Relaxed structures: Fm-3m Rb2PtCl6(111) on Fm-3m Rb2SnCl6(111)

1 cell of Rb2PtCl6(111) on 1 of Rb2SnCl6(111), with [01-1] along [10-1]; the film is strained by +1.9% and +1.9% in the plane and −1.0% along its normal. The learned potential PET-MAD placed the film on the substrate, for up to three pairs of terminations. DFT then relaxed up to 6 Å on each side of the interface, with the rest of the substrate held and the rest of the film rigid, and the same atoms of each slab alone.

The interface (48 Cl, 4 Pt, 16 Rb and 4 Sn atoms), relaxed in r2SCAN+rVV10:
72
Lattice="7.087 0 0 -3.5435 6.1376 0 0 0 56" pbc="T T F"
Cl 1.737 1.01 6.602
Cl 5.344 1.005 6.607
Cl 3.543 4.129 6.6
Rb 0 4.092 6.769
Sn 0.002 0 7.981
Cl -0.003 1.983 9.43
Cl -1.826 5.146 9.431
Cl 1.827 5.145 9.428
Rb 3.544 2.048 9.5
Rb 0 0 12.373
Cl 3.544 0.051 12.409
Cl 1.816 3.043 12.409
Cl 5.271 3.043 12.409
Sn 3.543 2.046 13.82
Cl 1.816 1.048 15.23
Cl 5.271 1.048 15.23
Cl 3.544 4.041 15.23
Rb 0 4.092 15.266
Rb 3.543 2.046 18.16
Cl 0 2.097 18.196
Cl -1.728 5.089 18.196
Cl 1.728 5.089 18.196
Sn 0 4.092 19.606
Cl -1.728 3.094 21.017
Cl 1.728 3.094 21.017
Cl 0 6.087 21.017
Rb 0 0 21.053
Cl 1.724 0.996 24
Cl 5.356 0.997 23.991
Rb -0.005 4.09 23.953
Cl 3.539 4.143 23.992
Sn 3.536 6.136 25.406
Cl -0.012 1.993 26.818
Cl -1.827 5.135 26.82
Cl 1.802 5.137 26.811
Rb 3.533 2.043 26.856
Rb 3.526 6.132 29.728
Cl 3.527 0.132 29.762
Cl 1.875 2.996 29.761
Cl 5.181 2.994 29.765
Pt 3.526 2.04 31.105
Cl 1.867 1.085 32.443
Cl 5.179 1.082 32.447
Cl 3.525 3.952 32.445
Rb -0.02 4.086 32.492
Rb 3.523 2.039 35.325
Cl -0.031 2.167 35.386
Cl 1.643 5.034 35.386
Cl -1.679 5.055 35.388
Pt -0.022 4.085 36.722
Cl -1.686 3.136 38.06
Cl 1.632 3.112 38.055
Cl -0.01 6.005 38.056
Rb 3.522 6.13 38.118
Rb -0.021 4.085 40.948
Cl 1.643 0.942 41.009
Cl 5.408 0.963 41.011
Cl 3.512 4.213 41.009
Pt 3.521 6.131 42.344
Cl -0.01 1.913 43.679
Rb 3.522 2.038 43.741
Cl -1.912 5.158 43.678
Cl 1.857 5.181 43.682
Rb 3.522 6.132 46.577
Cl 3.513 0.137 46.654
Cl 1.877 2.999 46.652
Cl 5.174 2.984 46.652
Pt 3.522 2.043 48.016
Rb -0.014 4.089 49.208
Cl 1.856 1.092 49.35
Cl 5.177 1.075 49.352
Cl 3.533 3.961 49.351

The strained slab of Fm-3m Rb2PtCl6(111) alone (24 Cl, 4 Pt and 8 Rb atoms), relaxed in r2SCAN+rVV10:
36
Lattice="7.087 0 0 -3.5435 6.1376 0 0 0 33.6" pbc="T T F"
Cl 3.513 0.12 7.009
Cl 1.857 3.001 7.01
Cl 5.179 2.994 7.01
Rb 3.518 6.128 7.131
Pt 3.516 2.038 8.336
Cl 1.864 1.089 9.694
Cl 5.164 1.081 9.694
Cl 3.521 3.942 9.695
Rb -0.028 4.084 9.745
Rb 3.515 2.036 12.592
Cl -0.039 2.165 12.653
Cl 1.635 5.031 12.653
Cl -1.687 5.052 12.655
Pt -0.03 4.083 13.989
Cl -1.694 3.133 15.327
Cl 1.623 3.109 15.322
Cl -0.018 6.002 15.323
Rb 3.513 6.127 15.385
Rb -0.029 4.082 18.215
Cl 1.635 0.94 18.276
Cl 5.4 0.96 18.277
Cl 3.504 4.211 18.276
Pt 3.513 6.128 19.611
Cl -0.018 1.911 20.946
Cl -1.92 5.155 20.945
Cl 1.849 5.179 20.949
Rb 3.513 2.035 21.008
Rb 3.514 6.13 23.844
Cl 3.505 0.135 23.921
Cl 1.869 2.997 23.919
Cl 5.166 2.981 23.919
Pt 3.514 2.04 25.283
Rb -0.022 4.086 26.475
Cl 1.848 1.089 26.617
Cl 5.169 1.072 26.619
Cl 3.525 3.958 26.617
